Relaxed surfaces of Ge3P5 (C2/m)

Miller indices refer to the conventional cell with roughly a = 92.4 Å, b = 3.5 Å, c = 7.7 Å, beta = 90.5°. A slab's termination, or an adsorbate's site, needn't be the most stable one. Unless it was free, the lattice is the bulk crystal's, which may come from another functional.

A (001) slab (36 Ge and 60 P atoms), relaxed in r2SCAN:
96
Lattice="3.529 0 0 1.7645 46.0058 0 0 0 26.9317" pbc="T T F"
P 1.765 37.776 7.116
P 3.529 22.678 7.44
P 3.529 14.528 7.474
P 3.529 36.423 7.605
P 1.765 26.103 7.708
P 1.765 15.938 7.754
P 1.765 41.431 7.908
P 3.529 2.892 8.332
P 3.529 44.724 8.325
Ge 3.529 24.786 8.459
P 1.765 19.496 8.56
P 1.765 29.73 8.574
P 1.765 4.289 8.677
Ge 1.765 21.834 8.699
P 3.529 11.045 8.789
P 3.529 32.991 8.945
Ge 1.765 39.325 8.948
Ge 3.529 42.477 8.985
Ge 3.529 13.275 9.519
P 1.765 7.844 9.56
Ge 1.765 27.603 9.568
Ge 3.529 30.759 9.67
Ge 1.765 45.21 9.749
Ge 3.529 36.659 9.943
Ge 1.765 10.15 9.994
Ge 1.765 16.063 10.101
Ge 3.529 19.238 10.064
Ge 3.529 1.577 10.334
Ge 1.765 33.526 10.352
P 3.529 38.957 10.411
P 1.765 13.858 10.91
Ge 3.529 25.012 10.898
Ge 1.765 4.331 11.03
Ge 3.529 7.498 11.025
P 3.529 17.147 11.141
Ge 1.765 22.062 11.145
P 3.529 27.337 11.068
P 1.765 35.74 11.131
P 3.529 42.454 11.337
P 1.765 2.098 11.747
P 1.765 43.843 11.717
P 3.529 20.753 11.909
P 3.529 30.801 12.025
P 3.529 5.4 12.084
P 1.765 24.172 12.148
P 1.765 10.425 12.326
P 1.765 32.203 12.354
P 3.529 9.077 12.836
P 1.765 38.069 14.096
P 3.529 14.943 14.578
P 3.529 36.721 14.605
P 3.529 22.974 14.784
P 1.765 41.745 14.847
P 1.765 16.344 14.907
P 1.765 26.392 15.023
P 3.529 3.303 15.215
P 3.529 45.047 15.185
P 1.765 4.691 15.595
P 3.529 11.405 15.801
Ge 3.529 25.084 15.786
P 1.765 29.998 15.791
P 1.765 19.809 15.863
Ge 1.765 39.647 15.907
Ge 3.529 42.815 15.902
Ge 1.765 22.133 16.034
P 3.529 33.288 16.022
P 1.765 8.188 16.521
Ge 3.529 13.62 16.579
Ge 1.765 45.568 16.597
Ge 3.529 31.083 16.831
Ge 1.765 27.907 16.868
Ge 3.529 36.996 16.938
Ge 1.765 10.486 16.988
Ge 3.529 1.935 17.182
Ge 1.765 16.386 17.262
Ge 3.529 19.543 17.364
Ge 1.765 33.87 17.413
P 3.529 39.301 17.372
Ge 1.765 4.669 17.947
Ge 3.529 7.82 17.984
P 1.765 14.155 17.987
P 1.765 36.101 18.143
Ge 3.529 25.312 18.233
P 3.529 42.856 18.255
P 3.529 17.416 18.358
P 3.529 27.65 18.372
Ge 1.765 22.36 18.473
P 1.765 2.421 18.607
P 1.765 44.253 18.6
P 3.529 5.714 19.024
P 3.529 21.043 19.224
P 3.529 31.208 19.177
P 1.765 10.723 19.327
P 1.765 24.468 19.491
P 1.765 32.618 19.458
P 3.529 9.37 19.816
